Relaxed surfaces of Ca3SbN (P63/mmc)

Miller indices refer to the conventional cell with roughly a = 7.0 Å, c = 11.6 Å. A slab's termination, or an adsorbate's site, needn't be the most stable one. Unless it was free, the lattice is the bulk crystal's, which may come from another functional.

A (10-10) slab (24 Ca, 8 N and 8 Sb atoms), relaxed in r2SCAN:
40
Lattice="6.8666 0 0 0 11.451 0 0 0 26.9133" pbc="T T F"
Sb 0 5.963 7.73
Ca 3.433 5.391 7.781
Ca 1.859 8.449 8.693
Ca 5.007 8.449 8.693
N 3.433 6.957 9.479
N 3.433 10.006 9.546
Ca 0 3.106 9.576
Sb 3.433 2.91 9.681
Ca 1.845 0.098 10.389
Ca 5.022 0.098 10.389
Ca 1.701 5.76 10.632
Ca 5.165 5.76 10.632
N 0 1.31 11.264
Ca 3.433 8.649 11.372
Sb 0 8.641 11.477
N 0 4.424 11.578
Ca 1.565 2.837 12.336
Ca 5.302 2.837 12.336
Ca 0 11.364 13.286
Sb 3.433 0.049 13.377
Sb 3.433 5.775 13.536
Ca 0 5.638 13.628
Ca 1.565 8.563 14.578
Ca 5.302 8.563 14.578
N 0 10.15 15.335
Sb 0 2.915 15.437
Ca 3.433 2.924 15.541
N 0 7.035 15.649
Ca 1.701 0.035 16.281
Ca 5.165 0.035 16.281
Ca 1.845 5.823 16.525
Ca 5.022 5.823 16.525
Sb 3.433 8.635 17.232
Ca 0 8.831 17.337
N 3.433 1.232 17.434
N 3.433 4.28 17.367
Ca 1.859 2.724 18.22
Ca 5.007 2.724 18.22
Ca 3.433 11.117 19.132
Sb 0 0.238 19.183

A (10-10) slab (24 Ca, 8 N and 8 Sb atoms), relaxed in r2SCAN with the first 12 atoms held:
40
Lattice="6.8666 0 0 0 11.451 0 0 0 25.8361" pbc="T T F"
Ca 1.568 2.863 11.302
Ca 5.299 2.863 11.302
Ca 0 0 12.379
Sb 3.433 0 12.379
Ca 0 5.725 12.379
Sb 3.433 5.725 12.379
Ca 1.568 8.588 13.457
Ca 5.299 8.588 13.457
Sb 0 2.863 14.362
N 0 7.047 14.362
N 0 10.129 14.362
Ca 3.433 2.863 14.534
Ca 1.944 8.588 7.687
Ca 4.922 8.588 7.687
N 3.433 7.116 8.528
N 3.433 10.06 8.528
Ca 0 2.863 8.589
Sb 3.433 2.863 8.586
Ca 1.849 0.082 9.444
Ca 5.018 0.082 9.444
Ca 1.849 5.643 9.444
Ca 5.018 5.643 9.444
N 0 1.298 10.285
N 0 4.427 10.285
Sb 0 8.588 10.256
Ca 3.433 8.588 10.372
Ca 1.679 5.735 15.373
Ca 5.188 5.735 15.373
Ca 1.679 11.441 15.373
Ca 5.188 11.441 15.373
Sb 3.433 8.588 16.16
N 3.433 1.3 16.422
N 3.433 4.425 16.422
Ca 0 8.588 16.384
Ca 1.763 2.863 17.269
Ca 5.104 2.863 17.269
Sb 0 0.166 18.139
Sb 0 5.559 18.139
Ca 3.433 5.98 18.137
Ca 3.433 11.196 18.137

A (11-20) slab (36 Ca, 12 N and 12 Sb atoms), relaxed in r2SCAN:
60
Lattice="11.451 0 0 0 11.8933 0 0 0 25.3199" pbc="T T F"
Ca 2.912 4.915 7.845
Ca 8.638 6.979 7.845
Ca 11.033 2.732 7.911
Ca 5.308 9.161 7.911
N 1.204 3.892 8.945
N 6.93 8.001 8.945
Ca 2.948 2.075 9.244
Ca 8.674 9.818 9.244
N 4.301 4.022 9.333
Sb 8.649 4.162 9.324
Sb 2.924 7.732 9.324
N 10.027 7.871 9.333
Sb 0.014 0.077 9.355
Ca 5.761 5.869 9.394
Ca 0.035 6.025 9.394
Sb 5.739 11.816 9.355
Ca 5.818 2.855 10.783
Ca 0.093 9.038 10.783
Ca 2.94 4.843 10.919
Ca 8.665 7.05 10.919
Ca 8.646 1.089 11.039
Ca 0.044 2.967 11.023
Ca 5.769 8.926 11.023
Ca 2.921 10.804 11.039
Ca 5.773 0.003 12.66
Sb 2.891 2.014 12.66
N 7.083 1.989 12.66
N 10.166 2.023 12.66
Ca 8.576 3.794 12.66
Sb 0.102 5.939 12.66
Sb 5.828 5.954 12.66
Ca 2.85 8.1 12.66
N 1.357 9.904 12.66
N 4.441 9.87 12.66
Sb 8.616 9.879 12.66
Ca 0.048 11.891 12.66
Ca 8.646 1.089 14.281
Ca 0.044 2.967 14.297
Ca 5.769 8.926 14.297
Ca 2.921 10.804 14.281
Ca 2.94 4.843 14.401
Ca 8.665 7.05 14.401
Ca 5.818 2.855 14.537
Ca 0.093 9.038 14.537
Ca 5.761 5.869 15.926
Ca 0.035 6.025 15.926
Sb 0.014 0.077 15.965
N 4.301 4.022 15.987
Sb 8.649 4.162 15.996
Sb 2.924 7.732 15.996
N 10.027 7.871 15.987
Sb 5.739 11.816 15.965
Ca 2.948 2.075 16.076
Ca 8.674 9.818 16.076
N 1.204 3.892 16.375
N 6.93 8.001 16.375
Ca 11.033 2.732 17.409
Ca 5.308 9.161 17.409
Ca 2.912 4.915 17.475
Ca 8.638 6.979 17.475

A (10-12) slab (36 Ca, 12 N and 12 Sb atoms), relaxed in r2SCAN:
60
Lattice="6.8666 0 0 0 16.5098 0 0 0 27.3935" pbc="T T F"
Ca 1.113 5.969 7.553
N 0.206 7.835 7.837
Ca 4.694 14.488 7.926
Ca 5.354 9.195 8.262
Ca 1.656 9.422 8.457
Ca 6.846 0.521 8.988
Sb 3.516 0.64 8.979
N 6.531 14.602 9.129
Sb 3.38 12.082 9.486
Ca 3.685 3.849 9.647
Ca 6.778 12.301 9.624
Sb 0.12 4.044 9.8
N 6.814 9.903 9.957
Sb 3.412 7.308 10.196
Ca 6.835 7.426 10.186
Ca 1.578 14.959 10.535
Ca 5.327 15.126 11.059
N 0.151 0.208 11.351
Ca 1.925 1.746 11.555
Ca 5.046 10.052 11.554
Ca 1.615 10.124 11.703
Ca 5.357 1.865 11.751
N 3.57 3.468 11.898
Ca 1.921 5.127 12.32
Ca 5.07 5.211 12.46
Sb 0.056 12.792 12.939
Ca 3.451 12.673 13.111
N 3.411 10.285 13.248
Ca 3.373 7.942 13.697
Sb 6.828 7.942 13.697
Ca 0.318 16.197 13.697
Sb 3.586 16.197 13.697
N 3.411 5.599 14.145
Ca 3.451 3.211 14.282
Sb 0.056 3.092 14.454
Ca 5.07 10.673 14.933
Ca 1.921 10.757 15.073
N 3.57 12.417 15.496
Ca 5.357 14.019 15.642
Ca 1.615 5.76 15.69
Ca 5.046 5.833 15.84
Ca 1.925 14.138 15.838
N 0.151 15.677 16.042
Ca 5.327 0.759 16.335
Ca 1.578 0.925 16.859
Ca 6.835 8.459 17.207
Sb 3.412 8.576 17.197
N 6.814 5.982 17.436
Sb 0.12 11.84 17.594
Ca 3.685 12.035 17.746
Ca 6.778 3.583 17.77
Sb 3.38 3.803 17.908
N 6.531 1.282 18.265
Sb 3.516 15.245 18.414
Ca 6.846 15.364 18.405
Ca 1.656 6.462 18.937
Ca 5.354 6.69 19.132
Ca 4.694 1.396 19.468
N 0.206 8.049 19.556
Ca 1.113 9.915 19.84

A (21-30) slab (60 Ca, 20 N and 20 Sb atoms), relaxed in r2SCAN with the first 43 atoms held:
100
Lattice="11.451 0 0 0 18.1673 0 0 0 28.001" pbc="T T F"
Sb 2.863 2.595 11.631
N 7.047 2.595 11.631
N 10.129 2.595 11.631
Ca 0 0.649 12.005
Ca 5.725 0.649 12.005
Ca 0 9.732 12.005
Ca 5.725 9.732 12.005
N 1.322 16.87 12.38
N 4.404 16.87 12.38
Sb 8.588 16.87 12.38
Ca 8.588 7.899 12.51
Ca 2.863 15.092 12.722
Ca 2.863 5.783 12.917
Ca 0 3.893 13.129
Ca 5.725 3.893 13.129
Sb 0 12.977 13.129
Sb 5.725 12.977 13.129
Ca 8.588 2.003 13.341
Ca 8.588 10.861 13.536
Ca 2.863 18.055 13.748
Sb 2.863 9.084 13.878
N 7.047 9.084 13.878
N 10.129 9.084 13.878
Ca 0 7.137 14.253
Ca 5.725 7.137 14.253
Ca 0 16.221 14.253
Ca 5.725 16.221 14.253
N 1.322 5.191 14.627
N 4.404 5.191 14.627
Sb 8.588 5.191 14.627
Ca 8.588 14.387 14.758
Ca 2.863 3.413 14.97
Ca 2.863 12.271 15.165
Sb 0 1.298 15.377
Sb 5.725 1.298 15.377
Ca 0 10.381 15.377
Ca 5.725 10.381 15.377
Ca 8.588 8.491 15.589
Ca 8.588 17.349 15.784
Ca 2.863 6.376 15.996
Sb 2.863 15.572 16.126
N 7.047 15.572 16.126
N 10.129 15.572 16.126
Ca 0.435 15.33 7.849
Ca 8.615 13.036 8.265
Ca 2.866 11.125 8.68
Sb 11.188 0.069 8.775
N 10.323 14.336 9.1
Ca 8.701 16.022 9.15
Sb 2.856 14.289 9.484
N 7.213 14.281 9.529
Ca 5.815 12.231 9.887
Ca 11.424 12.258 9.944
Ca 0.247 3.283 9.954
Ca 5.454 3.59 10.105
N 1.409 10.52 10.248
N 4.341 10.518 10.235
Ca 8.724 1.401 10.333
Sb 8.613 10.64 10.293
Ca 2.851 8.652 10.516
Ca 2.71 17.471 10.624
Ca 5.63 15.372 10.856
Sb 11.438 6.329 11.017
Ca 11.447 15.522 10.999
Sb 5.791 6.418 11.055
Ca 8.519 13.651 11.301
Ca 8.646 4.562 11.385
Ca 2.886 11.61 11.663
Ca 5.776 4.565 16.378
Ca 11.435 4.563 16.381
Ca 11.369 13.471 16.391
Ca 5.699 13.645 16.44
Sb 8.546 11.784 16.665
N 1.421 11.748 16.77
Ca 8.635 2.755 16.945
N 4.448 11.574 16.953
Ca 2.745 9.866 17.19
Ca 2.919 0.51 17.263
Sb 11.445 7.666 17.497
Sb 5.784 7.778 17.6
Ca 11.413 16.933 17.629
Ca 8.43 14.853 17.86
Ca 5.875 16.803 17.863
Ca 8.635 5.843 17.987
Ca 2.953 12.858 18.172
Sb 2.896 3.765 18.398
Ca 0.018 1.809 18.629
Ca 5.803 1.828 18.579
N 7.014 4.037 18.568
N 10.228 4.011 18.573
Ca 6.042 11.172 18.566
Sb 8.653 0.213 18.902
N 4.398 0.099 18.992
N 1.425 18.165 19.009
Ca 0.392 5.374 19.421
Ca 5.401 5.37 19.437
Ca 3.107 16.396 19.376
Sb 5.452 14.148 19.666
Ca 8.621 3.199 19.967
Ca 2.901 1.141 20.254
